Relaxed surfaces of HfGe53 (F-43m)

Miller indices refer to the conventional cell with roughly a = 17.0 Å. A slab's termination, or an adsorbate's site, needn't be the most stable one. Unless it was free, the lattice is the bulk crystal's, which may come from another functional.

A (111) slab (106 Ge and 2 Hf atoms), relaxed in r2SCAN with the first 36 atoms held:
108
Lattice="12.0862 0 0 -6.0431 10.467 0 0 0 32.2941" pbc="T T F"
Ge 4.028 0.001 14.079
Ge 8.058 0.001 14.079
Ge 2.015 3.488 14.079
Ge 6.043 3.489 14.08
Ge 10.071 3.488 14.079
Ge 0 6.978 14.079
Ge 4.03 6.978 14.079
Ge 8.056 6.978 14.079
Ge 0 0 14.209
Ge 0 2.339 14.926
Ge 4.029 2.326 14.902
Ge 8.058 2.326 14.902
Ge -2.015 5.815 14.902
Ge 2.015 5.815 14.902
Ge 6.043 5.815 14.902
Ge -4.018 9.298 14.926
Ge 0 9.305 14.902
Ge 4.018 9.298 14.926
Ge 0 2.326 17.369
Ge 4.03 2.327 17.368
Ge 8.057 2.327 17.368
Ge -2.015 5.815 17.37
Ge 2.015 5.815 17.37
Ge 6.043 5.814 17.368
Ge -4.029 9.304 17.369
Ge 0 9.305 17.37
Ge 4.029 9.304 17.369
Ge 2.016 1.164 18.19
Ge 6.043 1.163 18.191
Ge 10.07 1.164 18.19
Ge 0 4.634 18.171
Ge 4.029 4.652 18.191
Ge 8.058 4.652 18.191
Ge 6.043 8.139 18.19
Ge -2.03 8.15 18.171
Ge 2.03 8.15 18.171
Ge 0 2.425 6.939
Ge -3.943 9.254 6.939
Ge 3.943 9.254 6.939
Ge -1.968 5.842 7.585
Ge 1.968 5.842 7.585
Ge 0 9.25 7.585
Ge 1.822 1.052 7.944
Ge 10.264 1.052 7.944
Ge 6.043 8.363 7.944
Ge 3.914 2.26 8.15
Ge 8.172 2.26 8.15
Ge 6.043 5.948 8.15
Ge 0 4.538 8.258
Ge -2.113 8.198 8.258
Ge 2.113 8.198 8.258
Ge 6.043 1.057 8.479
Ge 3.937 4.705 8.479
Ge 8.15 4.705 8.479
Ge 2.196 1.268 10.522
Ge 9.89 1.268 10.522
Ge 6.043 7.931 10.522
Ge 0 4.66 10.757
Ge -2.008 8.137 10.757
Ge 2.008 8.137 10.757
Ge 6.043 1.129 10.943
Ge 3.999 4.669 10.943
Ge 8.087 4.669 10.943
Hf 0 0 11.437
Ge -1.987 3.471 11.62
Ge 1.987 3.471 11.62
Ge -4.03 7.01 11.62
Ge 0 6.978 11.587
Ge 4.03 7.01 11.62
Ge -2.043 10.452 11.62
Ge 2.043 10.452 11.62
Ge 6.043 3.489 11.652
Ge 2.029 1.171 20.618
Ge 10.057 1.171 20.618
Ge 6.043 8.124 20.618
Ge 6.043 1.187 20.668
Ge 4.049 4.64 20.668
Ge 8.037 4.64 20.668
Ge 0 4.688 20.653
Ge -1.983 8.123 20.653
Ge 1.983 8.123 20.653
Ge 0 0 21.342
Ge -1.991 3.467 21.431
Ge 1.991 3.467 21.431
Ge -4.036 7.01 21.431
Ge 4.036 7.01 21.431
Ge -2.045 10.457 21.431
Ge 2.045 10.457 21.431
Ge 6.043 3.489 21.571
Hf 0 6.978 22.096
Ge 0 0 23.866
Ge 4.095 0.154 23.946
Ge 7.991 0.154 23.946
Ge 2.181 3.47 23.946
Ge 9.905 3.47 23.946
Ge 4.129 6.843 23.946
Ge 7.957 6.843 23.946
Ge 6.043 3.489 24.041
Ge -1.833 5.92 24.011
Ge 1.833 5.92 24.011
Ge 0 9.094 24.011
Ge 0 2.431 24.182
Ge -3.938 9.252 24.182
Ge 3.938 9.252 24.182
Ge 4.089 2.361 25.167
Ge 7.998 2.361 25.167
Ge 6.043 5.746 25.167
Ge 0 6.978 25.268

A (110) slab (106 Ge and 2 Hf atoms), relaxed in r2SCAN with the first 36 atoms held:
108
Lattice="12.0862 0 0 0 17.0925 0 0 0 25.2838" pbc="T T F"
Ge 6.043 2.848 11.636
Ge 2.03 2.868 11.646
Ge 10.056 2.868 11.646
Ge 0 4.273 11.633
Ge 4.029 4.273 11.635
Ge 8.057 4.273 11.635
Ge 2.014 8.546 11.635
Ge 6.043 8.543 11.608
Ge 10.072 8.546 11.635
Ge 0 9.97 11.634
Ge 4.028 9.97 11.636
Ge 8.058 9.97 11.636
Ge 6.043 14.244 11.635
Ge 4.028 15.669 11.635
Ge 8.058 15.669 11.635
Ge 2.025 14.225 11.651
Ge 10.061 14.225 11.651
Ge 0 15.593 11.741
Ge 6.043 7.047 13.543
Ge 4.029 0 13.649
Ge 8.058 0 13.649
Ge 2.015 1.423 13.648
Ge 10.071 1.423 13.648
Ge 0 5.698 13.648
Ge 4.018 5.678 13.633
Ge 8.068 5.678 13.633
Ge 2.015 7.123 13.649
Ge 10.071 7.123 13.649
Ge 0 11.394 13.647
Ge 4.013 11.414 13.638
Ge 8.073 11.414 13.638
Ge 2.014 12.819 13.649
Ge 10.072 12.819 13.649
Ge 6.043 1.424 13.65
Ge 6.043 12.819 13.651
Ge 0 17.089 13.676
Ge 0 15.637 7.026
Ge 1.998 2.569 7.24
Ge 10.088 2.569 7.24
Ge 6.043 8.324 7.327
Ge 4.001 15.955 7.323
Ge 8.085 15.955 7.323
Ge 6.043 2.528 7.373
Ge 2.014 8.316 7.353
Ge 10.073 8.316 7.353
Ge 3.986 3.746 8.088
Ge 8.1 3.746 8.088
Ge 0 3.763 8.102
Ge 0 9.529 8.115
Ge 4.029 9.528 8.109
Ge 8.057 9.528 8.109
Ge 1.973 14.724 8.069
Ge 10.113 14.724 8.069
Ge 6.043 14.771 8.068
Hf 0 17 9.364
Ge 6.043 1.433 9.61
Ge 2.128 1.554 9.583
Ge 9.958 1.554 9.583
Ge 0 5.694 9.609
Ge 4.018 5.674 9.614
Ge 8.068 5.674 9.614
Ge 2.018 7.128 9.59
Ge 6.043 7.118 9.554
Ge 10.069 7.128 9.59
Ge 0 11.433 9.611
Ge 4.027 11.441 9.606
Ge 8.059 11.441 9.606
Ge 2.01 12.834 9.617
Ge 6.043 12.848 9.595
Ge 10.076 12.834 9.617
Ge 4.053 17.033 9.594
Ge 8.034 17.033 9.594
Ge 2.016 2.895 15.677
Ge 6.043 2.886 15.673
Ge 10.07 2.895 15.677
Ge 0 4.301 15.688
Ge 4.033 4.287 15.667
Ge 8.053 4.287 15.667
Ge 1.991 8.487 15.69
Ge 10.096 8.487 15.69
Ge 0 9.979 15.674
Ge 3.915 10.1 15.701
Ge 8.171 10.1 15.701
Ge 2.025 14.22 15.67
Ge 6.043 14.24 15.675
Ge 10.061 14.22 15.67
Ge 0 15.664 15.73
Ge 4.026 15.674 15.694
Ge 8.061 15.674 15.694
Hf 6.043 8.453 15.92
Ge 2.014 0.981 17.175
Ge 6.043 0.982 17.169
Ge 10.072 0.981 17.175
Ge 0 6.224 17.216
Ge 4.07 6.178 17.215
Ge 8.016 6.178 17.215
Ge 2.057 12.293 17.196
Ge 6.043 12.309 17.182
Ge 10.029 12.293 17.196
Ge 0 11.074 17.911
Ge 4.03 16.862 17.931
Ge 8.057 16.862 17.931
Ge 2.042 7.409 17.961
Ge 10.045 7.409 17.961
Ge 4.045 11.115 18.044
Ge 8.041 11.115 18.044
Ge 0 16.871 17.957
Ge 6.043 7.091 18.258

A (111) slab (106 Ge and 2 Hf atoms), relaxed in r2SCAN with the first 36 atoms held:
108
Lattice="12.0862 0 0 -6.0431 10.467 0 0 0 32.3129" pbc="T T F"
Ge 0 2.326 14.122
Ge 4.03 2.327 14.122
Ge 8.057 2.327 14.122
Ge -2.015 5.815 14.124
Ge 2.015 5.815 14.124
Ge 6.043 5.814 14.122
Ge -4.029 9.304 14.122
Ge 0 9.305 14.124
Ge 4.029 9.304 14.122
Ge 2.016 1.164 14.944
Ge 6.043 1.163 14.945
Ge 10.07 1.164 14.944
Ge 0 4.634 14.925
Ge 4.029 4.652 14.945
Ge 8.058 4.652 14.945
Ge 6.043 8.139 14.944
Ge -2.03 8.15 14.925
Ge 2.03 8.15 14.925
Ge 2.014 1.163 17.411
Ge 6.043 1.162 17.411
Ge 10.072 1.163 17.411
Ge 0 4.53 17.368
Ge 4.028 4.653 17.411
Ge 8.058 4.653 17.411
Ge 6.043 8.141 17.411
Ge -2.12 8.202 17.368
Ge 2.12 8.202 17.368
Ge 0 0 18.236
Ge 4.013 0.022 18.232
Ge 8.073 0.022 18.232
Ge 2.025 3.464 18.232
Ge 6.043 3.489 18.233
Ge 10.061 3.464 18.232
Hf 0 6.978 18.234
Ge 4.056 6.981 18.232
Ge 8.031 6.981 18.232
Ge 6.043 1.231 7.13
Ge 4.087 4.618 7.13
Ge 7.999 4.618 7.13
Ge 2.18 1.258 7.361
Ge 9.907 1.258 7.361
Ge 6.043 7.95 7.361
Hf 0 0 7.995
Ge 0 4.542 8.121
Ge -2.11 8.196 8.121
Ge 2.11 8.196 8.121
Ge 6.043 3.489 8.264
Ge 4.117 0.159 8.356
Ge 7.969 0.159 8.356
Ge 2.196 3.486 8.356
Ge 9.89 3.486 8.356
Ge 4.122 6.822 8.356
Ge 7.964 6.822 8.356
Ge 0 6.978 8.465
Ge 0 0 10.682
Ge 6.043 3.489 10.736
Ge -1.997 3.48 10.857
Ge 1.997 3.48 10.857
Ge -4.028 6.997 10.857
Ge 4.028 6.997 10.857
Ge -2.03 10.456 10.857
Ge 2.03 10.456 10.857
Ge 0 6.978 10.972
Ge 4.054 2.341 11.642
Ge 8.032 2.341 11.642
Ge 6.043 5.786 11.642
Ge 0 2.272 11.656
Ge -2.04 5.8 11.676
Ge 2.04 5.8 11.676
Ge -4.075 9.331 11.656
Ge 0 9.334 11.676
Ge 4.075 9.331 11.656
Ge 0 0 20.714
Ge -1.992 3.513 20.702
Ge 1.992 3.513 20.702
Ge 6.043 3.489 20.681
Ge -3.997 6.985 20.702
Ge 3.997 6.985 20.702
Ge -2.005 10.436 20.702
Ge 2.005 10.436 20.702
Ge 0 6.978 20.917
Ge 4.012 2.317 21.426
Ge 8.074 2.317 21.426
Ge 6.043 5.834 21.426
Ge 0 2.315 21.529
Ge -4.038 9.309 21.529
Ge 4.038 9.309 21.529
Ge -2.057 5.791 21.654
Ge 2.057 5.791 21.654
Ge 0 9.353 21.654
Ge 3.974 2.294 23.931
Ge 8.112 2.294 23.931
Ge 6.043 5.878 23.931
Ge 0 2.474 24.024
Ge -3.9 9.23 24.024
Ge 3.9 9.23 24.024
Ge -1.846 5.912 24.191
Ge 1.846 5.912 24.191
Ge 0 9.109 24.191
Ge 6.043 1.064 24.305
Ge 3.943 4.702 24.305
Ge 8.143 4.702 24.305
Ge 1.951 1.126 24.624
Ge 10.136 1.126 24.624
Ge 6.043 8.215 24.624
Ge 0 4.622 25.283
Ge -2.041 8.156 25.283
Ge 2.041 8.156 25.283

A (311) slab (106 Ge and 2 Hf atoms), relaxed in r2SCAN with the first 45 atoms held:
108
Lattice="12.0862 0 0 -6.0431 20.0427 0 0 0 25.3072" pbc="T T F"
Ge 4.028 1.216 11.003
Ge 8.058 1.216 11.003
Ge -2.015 7.896 11.005
Ge 2.015 7.896 11.005
Ge 6.043 7.894 11.004
Ge -4.029 14.576 11.003
Ge 0 14.575 11.003
Ge 4.029 14.576 11.003
Ge 0 1.279 11.117
Ge 2.025 0.614 12.316
Ge 6.043 0.608 12.292
Ge 10.061 0.614 12.316
Ge 0 7.262 12.284
Ge 4.029 7.288 12.292
Ge 8.058 7.288 12.292
Ge -2.03 13.987 12.279
Ge 2.03 13.987 12.279
Ge 6.043 13.97 12.294
Ge 0 4.859 12.722
Ge 4.03 4.859 12.721
Ge 8.057 4.859 12.721
Ge 6.043 11.54 12.721
Ge -2.12 11.572 12.654
Ge 2.12 11.572 12.654
Ge -4.03 18.221 12.721
Ge 0 18.221 12.721
Ge 4.03 18.221 12.721
Ge 2.016 4.252 14.009
Ge 6.043 4.251 14.01
Ge 10.07 4.252 14.009
Hf 0 10.932 14.01
Ge 4.056 10.934 14.007
Ge 8.031 10.934 14.007
Ge -2.015 17.613 14.01
Ge 2.015 17.613 14.01
Ge 6.043 17.613 14.01
Ge 2.014 1.822 14.439
Ge 6.043 1.823 14.44
Ge 10.072 1.822 14.439
Ge 4.028 8.503 14.438
Ge 8.058 8.503 14.438
Ge -2.015 15.183 14.44
Ge 2.015 15.183 14.44
Ge 6.043 15.184 14.44
Ge 0 8.375 14.462
Ge -0.061 8.373 7.669
Ge 2.014 14.773 7.695
Ge 6.023 14.829 7.752
Ge 8.113 8.214 8.365
Ge 4.109 8.264 8.359
Ge -2.012 14.626 8.366
Ge 7.917 0.004 8.637
Ge 5.574 1.238 8.599
Ge 6.084 6.785 8.708
Ge -1.882 6.9 8.743
Ge 1.921 7.046 8.663
Ge 7.925 13.436 8.743
Ge 4.028 13.543 8.701
Ge -5.42 19.967 8.735
Ge 10.012 4.258 8.836
Ge 0.132 13.396 8.77
Ge -2.59 19.777 8.801
Ge 6.055 3.978 8.999
Ge -0.027 10.741 9.145
Ge 1.942 17.374 9.084
Ge 8.049 10.774 9.235
Ge 4.027 10.865 9.235
Ge 6.088 17.343 9.192
Ge -2.06 17.213 9.254
Ge 1.983 4.716 9.636
Hf 4.206 19.491 9.776
Ge 4.082 3.71 10.505
Ge 8.102 3.713 10.461
Ge -0.178 3.765 10.466
Ge 1.994 10.367 10.538
Ge 6.029 10.346 10.604
Ge -2.012 10.351 10.574
Ge -4.049 16.962 10.643
Ge 0.016 17.003 10.587
Ge 3.951 16.962 10.582
Ge 4.007 1.128 15.725
Ge 0.042 1.175 15.798
Ge 8.049 1.438 15.839
Ge 6.058 8.174 15.784
Ge -4.037 14.906 15.842
Ge 4.039 14.868 15.821
Ge 0.006 15.088 15.83
Ge -2.035 8.041 15.911
Ge 1.968 8.601 15.948
Ge 9.38 5.491 16.014
Ge 6.26 5.546 16.178
Ge -1.914 11.039 16.212
Ge 1.932 11.172 16.206
Ge 4.154 12.267 16.184
Ge 7.989 12.272 16.194
Ge -2.217 18.674 16.24
Ge 6.043 18.666 16.231
Ge 2.147 18.835 16.225
Ge 1.768 4.733 16.439
Ge -0.046 12.602 16.386
Ge -0.004 17.624 16.614
Ge 4.079 4.7 17.104
Ge 6.072 10.844 17.077
Ge 4.041 17.423 17.209
Ge 7.999 3.88 17.305
Ge -4.115 17.336 17.32
Ge 3.185 2.543 17.627
Ge 0.634 2.828 17.749

A (311) slab (106 Ge and 2 Hf atoms), relaxed in r2SCAN with the first 45 atoms held:
108
Lattice="12.0862 0 0 -6.0431 20.0427 0 0 0 25.3072" pbc="T T F"
Ge 4.028 1.216 11.003
Ge 8.058 1.216 11.003
Ge -2.015 7.896 11.005
Ge 2.015 7.896 11.005
Ge 6.043 7.894 11.004
Ge -4.029 14.576 11.003
Ge 0 14.575 11.003
Ge 4.029 14.576 11.003
Ge 0 1.279 11.117
Ge 2.025 0.614 12.316
Ge 6.043 0.608 12.292
Ge 10.061 0.614 12.316
Ge 0 7.262 12.284
Ge 4.029 7.288 12.292
Ge 8.058 7.288 12.292
Ge -2.03 13.987 12.279
Ge 2.03 13.987 12.279
Ge 6.043 13.97 12.294
Ge 0 4.859 12.722
Ge 4.03 4.859 12.721
Ge 8.057 4.859 12.721
Ge 6.043 11.54 12.721
Ge -2.12 11.572 12.654
Ge 2.12 11.572 12.654
Ge -4.03 18.221 12.721
Ge 0 18.221 12.721
Ge 4.03 18.221 12.721
Ge 2.016 4.252 14.009
Ge 6.043 4.251 14.01
Ge 10.07 4.252 14.009
Hf 0 10.932 14.01
Ge 4.056 10.934 14.007
Ge 8.031 10.934 14.007
Ge -2.015 17.613 14.01
Ge 2.015 17.613 14.01
Ge 6.043 17.613 14.01
Ge 2.014 1.822 14.439
Ge 6.043 1.823 14.44
Ge 10.072 1.822 14.439
Ge 4.028 8.503 14.438
Ge 8.058 8.503 14.438
Ge -2.015 15.183 14.44
Ge 2.015 15.183 14.44
Ge 6.043 15.184 14.44
Ge 0 8.375 14.462
Ge -0.054 8.365 7.553
Ge 2.009 14.801 7.741
Ge 6.01 14.834 7.7
Ge 4.097 8.268 8.338
Ge 8.134 8.208 8.362
Ge -2.029 14.609 8.43
Ge 7.91 0.017 8.641
Ge 5.558 1.259 8.593
Ge 6.085 6.799 8.708
Ge -1.841 6.914 8.739
Ge 1.899 7.058 8.658
Ge 7.893 13.429 8.742
Ge 4.028 13.544 8.704
Ge -5.42 19.968 8.731
Ge 10.017 4.275 8.844
Ge 0.128 13.385 8.771
Ge -2.604 19.781 8.791
Ge 6.054 4.006 9.01
Ge -0.029 10.704 9.101
Ge 1.937 17.394 9.123
Ge 8.056 10.763 9.24
Ge 4.019 10.867 9.249
Ge -2.081 17.211 9.24
Ge 6.074 17.321 9.162
Ge 1.982 4.733 9.63
Hf 4.214 19.495 9.757
Ge 4.076 3.717 10.506
Ge 8.105 3.716 10.462
Ge -0.174 3.768 10.468
Ge 1.969 10.366 10.535
Ge -1.993 10.348 10.572
Ge 6.03 10.348 10.6
Ge -4.073 16.962 10.636
Ge -0.012 17.001 10.591
Ge 3.96 16.968 10.592
Ge 4.005 1.165 15.737
Ge 0.051 1.219 15.817
Ge 6.058 8.257 15.841
Ge -4.034 14.746 15.77
Ge 4.039 14.841 15.848
Ge 0.007 15.037 15.83
Ge 8.05 1.438 15.856
Ge -2.029 8.057 15.905
Ge 1.968 8.616 15.929
Ge 9.378 5.496 16.019
Ge 6.283 5.604 16.15
Ge -1.923 10.998 16.211
Ge 1.959 11.166 16.195
Ge 4.209 12.217 16.201
Ge -2.077 18.697 16.239
Ge 5.908 18.698 16.235
Ge 2.205 18.822 16.236
Ge 7.922 12.12 16.262
Ge 1.797 4.734 16.445
Ge -0.051 12.56 16.403
Ge 0.092 17.546 16.63
Ge -4.124 17.331 16.777
Ge 4.119 4.71 17.084
Ge 7.989 3.905 17.318
Ge 4.024 17.348 17.342
Ge 6.014 10.767 17.391
Ge 3.216 2.563 17.66
Ge 0.662 2.855 17.782

A (331) slab (159 Ge and 3 Hf atoms), relaxed in r2SCAN with the first 54 atoms held:
162
Lattice="12.0862 0 0 6.0431 26.3413 0 0 0 25.8758" pbc="T T F"
Ge 12.086 0.827 11.421
Ge 4.028 0.925 11.507
Ge 8.058 0.925 11.507
Ge 6.043 9.704 11.507
Ge 10.073 9.705 11.507
Ge 14.1 9.705 11.507
Ge 8.058 18.486 11.508
Ge 16.114 18.486 11.508
Ge 12.086 18.437 11.628
Ge 4.027 8.319 11.834
Ge 8.059 8.319 11.834
Ge 12.086 8.318 11.834
Ge 6.043 17.099 11.835
Ge 8.068 25.857 11.823
Ge 12.086 25.88 11.833
Ge 16.104 25.857 11.823
Ge 10.061 17.084 11.854
Ge 14.112 17.084 11.854
Ge 2.12 4.232 12.797
Ge 6.043 4.159 12.814
Ge 9.966 4.232 12.797
Ge 4.028 12.939 12.816
Ge 8.058 12.939 12.816
Ge 12.086 12.939 12.814
Ge 6.043 21.72 12.815
Ge 10.071 21.719 12.814
Ge 14.101 21.719 12.814
Ge 4.056 2.776 13.14
Ge 8.031 2.776 13.14
Hf 12.086 2.773 13.141
Ge 6.043 11.544 13.116
Ge 10.072 11.553 13.141
Ge 14.101 11.553 13.141
Ge 8.058 20.334 13.141
Ge 16.115 20.334 13.141
Ge 12.086 20.336 13.168
Ge 4.029 7.394 14.121
Ge 8.057 7.394 14.121
Ge 12.086 7.393 14.12
Ge 6.043 16.175 14.123
Ge 10.072 16.175 14.122
Ge 14.1 16.175 14.122
Ge 8.056 24.955 14.121
Ge 12.086 24.955 14.121
Ge 16.116 24.955 14.121
Ge 4.013 14.804 14.433
Ge 8.073 14.804 14.433
Ge 12.086 14.787 14.447
Ge 6.043 23.569 14.448
Ge 10.071 23.568 14.448
Ge 14.101 23.568 14.448
Ge 2.03 6.029 14.455
Ge 6.043 6.007 14.45
Ge 10.056 6.029 14.455
Ge 12.209 17.494 6.937
Ge 4.02 7.185 7.73
Ge 6.145 16.015 7.745
Ge 10.244 16.014 7.736
Ge 8.062 7.215 7.785
Ge 12.052 7.213 7.818
Ge 11.954 24.802 7.774
Ge 7.921 24.922 7.858
Ge 16.057 25.174 8.077
Ge 6.022 8.523 8.243
Ge 8.276 17.368 8.216
Ge 2.007 8.522 8.265
Ge 10.058 8.604 8.303
Ge 13.966 16.641 8.3
Ge 4.181 17.483 8.308
Ge 9.976 26.192 8.339
Ge 13.876 26.234 8.336
Ge 2.041 3.502 8.53
Ge 9.998 3.53 8.507
Ge 12.027 12.225 8.531
Ge 0.011 0.046 8.623
Ge 6.015 3.406 8.61
Ge 8.09 12.25 8.561
Ge 6.044 21.001 8.58
Ge 10.238 21.077 8.665
Hf 10.954 18.564 9.125
Ge 6.202 10.756 9.225
Ge 13.929 10.763 9.22
Ge 3.994 2.106 9.277
Ge 8.079 2.133 9.304
Ge 12.048 2.374 9.326
Ge 10.056 10.863 9.261
Ge 4.021 11.833 9.295
Ge 8.159 19.622 9.285
Ge 15.95 19.668 9.294
Ge 13.287 20.179 9.44
Ge 10.08 15.281 10.148
Ge 4.068 6.505 10.158
Ge 8.021 6.49 10.177
Ge 12.089 6.45 10.208
Ge 6.082 15.27 10.177
Ge 15.996 23.897 10.176
Ge 8.002 24.028 10.185
Ge 12.03 24.058 10.187
Ge 14.025 15.204 10.26
Ge 2.069 5.048 10.471
Ge 6.046 5.012 10.496
Ge 10.036 5.064 10.486
Ge 8.08 13.837 10.497
Ge 12.041 13.78 10.484
Ge 4.027 13.929 10.509
Ge 13.916 22.467 10.47
Ge 6.012 22.58 10.508
Ge 10.023 22.658 10.522
Ge 4.068 1.773 15.421
Ge 10.004 10.677 15.44
Ge 14.148 10.696 15.445
Ge 16.107 19.335 15.432
Ge 8.062 1.952 15.464
Ge 6.029 10.955 15.541
Ge 8.051 19.458 15.465
Ge 12.06 19.465 15.537
Ge 12.098 1.68 15.567
Ge 4.109 9.381 15.662
Ge 7.948 9.376 15.65
Ge 12.08 9.357 15.676
Ge 10.039 18.031 15.702
Ge 14.066 18.008 15.729
Ge 6.121 0.445 15.773
Ge 9.986 0.418 15.817
Ge 2.076 0.365 15.89
Ge 6.077 18.037 15.868
Ge 12.055 3.82 16.62
Hf 6.034 15.1 16.56
Ge 16.101 21.461 16.607
Ge 4.104 3.834 16.694
Ge 12.083 13.386 16.683
Ge 10.082 22.376 16.684
Ge 6.207 22.497 16.739
Ge 13.909 22.504 16.738
Ge 2.036 5.132 16.801
Ge 6.2 5.075 16.809
Ge 9.96 5.084 16.779
Ge 3.527 14.161 16.865
Ge 8.544 14.191 16.863
Ge 8.089 3.514 17.406
Ge 14.139 12.234 17.403
Ge 10.014 12.251 17.364
Ge 8.105 21.026 17.403
Ge 4.036 7.835 17.528
Ge 8.023 7.835 17.543
Ge 12.067 7.814 17.542
Ge 12.041 21.026 17.485
Ge 9.855 16.49 17.62
Ge 14.297 16.455 17.633
Ge 10.091 24.608 17.685
Ge 6.014 24.713 17.74
Ge 14.083 24.723 17.737
Ge 12.073 15.503 17.783
Ge 6.037 17.242 18.243
Ge 12.046 26.049 18.176
Ge 8.098 25.947 18.287
Ge 16.09 26.059 18.252
Ge 2.013 6.87 18.607
Ge 6.026 6.855 18.597
Ge 10.056 6.865 18.57
Ge 4.163 15.685 18.943
Ge 7.927 15.699 18.95

A (331) slab (159 Ge and 3 Hf atoms), relaxed in r2SCAN with the first 54 atoms held:
162
Lattice="12.0862 0 0 6.0431 26.3413 0 0 0 25.8758" pbc="T T F"
Ge 12.086 0.827 11.421
Ge 4.028 0.925 11.507
Ge 8.058 0.925 11.507
Ge 6.043 9.704 11.507
Ge 10.073 9.705 11.507
Ge 14.1 9.705 11.507
Ge 8.058 18.486 11.508
Ge 16.114 18.486 11.508
Ge 12.086 18.437 11.628
Ge 4.027 8.319 11.834
Ge 8.059 8.319 11.834
Ge 12.086 8.318 11.834
Ge 6.043 17.099 11.835
Ge 8.068 25.857 11.823
Ge 12.086 25.88 11.833
Ge 16.104 25.857 11.823
Ge 10.061 17.084 11.854
Ge 14.112 17.084 11.854
Ge 2.12 4.232 12.797
Ge 6.043 4.159 12.814
Ge 9.966 4.232 12.797
Ge 4.028 12.939 12.816
Ge 8.058 12.939 12.816
Ge 12.086 12.939 12.814
Ge 6.043 21.72 12.815
Ge 10.071 21.719 12.814
Ge 14.101 21.719 12.814
Ge 4.056 2.776 13.14
Ge 8.031 2.776 13.14
Hf 12.086 2.773 13.141
Ge 6.043 11.544 13.116
Ge 10.072 11.553 13.141
Ge 14.101 11.553 13.141
Ge 8.058 20.334 13.141
Ge 16.115 20.334 13.141
Ge 12.086 20.336 13.168
Ge 4.029 7.394 14.121
Ge 8.057 7.394 14.121
Ge 12.086 7.393 14.12
Ge 6.043 16.175 14.123
Ge 10.072 16.175 14.122
Ge 14.1 16.175 14.122
Ge 8.056 24.955 14.121
Ge 12.086 24.955 14.121
Ge 16.116 24.955 14.121
Ge 4.013 14.804 14.433
Ge 8.073 14.804 14.433
Ge 12.086 14.787 14.447
Ge 6.043 23.569 14.448
Ge 10.071 23.568 14.448
Ge 14.101 23.568 14.448
Ge 2.03 6.029 14.455
Ge 6.043 6.007 14.45
Ge 10.056 6.029 14.455
Ge 12.202 17.514 6.94
Ge 4.035 7.226 7.728
Ge 6.153 16.011 7.75
Ge 12.049 7.248 7.847
Ge 8.07 7.271 7.771
Ge 10.241 16.046 7.75
Ge 12.041 24.744 7.766
Ge 7.933 24.917 7.876
Ge 16.139 24.951 7.932
Ge 6.032 8.571 8.249
Ge 8.262 17.385 8.224
Ge 2.015 8.54 8.258
Ge 10.061 8.643 8.301
Ge 13.964 16.651 8.294
Ge 4.185 17.471 8.306
Ge 10.047 26.091 8.298
Ge 14.024 26.108 8.314
Ge 2.011 3.549 8.501
Ge 10.044 3.571 8.49
Ge 12.031 12.24 8.531
Ge 8.098 12.278 8.56
Ge 6.038 21.008 8.583
Ge 10.208 21.092 8.636
Ge 18.096 26.328 8.6
Hf 10.955 18.591 9.132
Ge 3.835 2.001 9.231
Ge 8.213 2.02 9.225
Ge 12.062 2.317 9.242
Ge 6.208 10.797 9.229
Ge 13.927 10.777 9.221
Ge 10.06 10.891 9.261
Ge 4.02 11.851 9.278
Ge 8.146 19.638 9.277
Ge 15.955 19.661 9.292
Ge 6.023 3.064 9.36
Ge 13.306 20.173 9.434
Ge 3.992 6.528 10.149
Ge 10.087 15.285 10.15
Ge 12.08 6.441 10.221
Ge 8.078 6.511 10.154
Ge 6.08 15.27 10.179
Ge 16.008 23.902 10.179
Ge 8.016 24.011 10.191
Ge 12.039 24.039 10.197
Ge 14.027 15.212 10.257
Ge 2.043 5.059 10.479
Ge 10.034 5.058 10.49
Ge 6.029 5.179 10.535
Ge 8.085 13.847 10.504
Ge 12.044 13.786 10.488
Ge 4.024 13.934 10.513
Ge 13.939 22.461 10.471
Ge 6.009 22.585 10.514
Ge 10.034 22.643 10.524
Ge 4.059 1.768 15.407
Ge 10.007 10.682 15.44
Ge 14.153 10.695 15.445
Ge 16.112 19.327 15.436
Ge 8.056 1.943 15.462
Ge 8.056 19.46 15.463
Ge 12.063 19.462 15.534
Ge 12.079 1.67 15.555
Ge 4.129 9.395 15.65
Ge 7.937 9.393 15.639
Ge 6.032 11.002 15.559
Ge 12.082 9.358 15.676
Ge 10.04 18.03 15.706
Ge 14.066 18.004 15.734
Ge 6.111 0.446 15.777
Ge 9.973 0.399 15.831
Ge 2.065 0.37 15.876
Ge 6.084 18.032 15.869
Ge 12.039 3.803 16.621
Hf 6.03 15.087 16.559
Ge 16.106 21.448 16.613
Ge 4.096 3.838 16.671
Ge 12.074 13.408 16.685
Ge 10.089 22.375 16.684
Ge 6.209 22.497 16.735
Ge 13.911 22.493 16.727
Ge 2.02 5.123 16.801
Ge 6.212 5.053 16.795
Ge 9.943 5.074 16.772
Ge 3.507 14.179 16.865
Ge 8.54 14.178 16.86
Ge 8.085 3.492 17.412
Ge 10.017 12.248 17.371
Ge 14.13 12.245 17.389
Ge 8.105 21.027 17.403
Ge 4.034 7.837 17.502
Ge 8.031 7.842 17.515
Ge 12.066 7.815 17.537
Ge 12.04 21.021 17.486
Ge 9.85 16.492 17.627
Ge 14.295 16.463 17.648
Ge 10.07 24.607 17.675
Ge 6.021 24.714 17.741
Ge 14.094 24.713 17.733
Ge 12.069 15.515 17.808
Ge 6.04 17.235 18.241
Ge 12.046 26.018 18.16
Ge 8.096 25.97 18.278
Ge 16.089 26.049 18.272
Ge 2.017 6.872 18.594
Ge 6.027 6.851 18.55
Ge 10.049 6.86 18.551
Ge 4.171 15.678 18.945
Ge 7.923 15.683 18.943
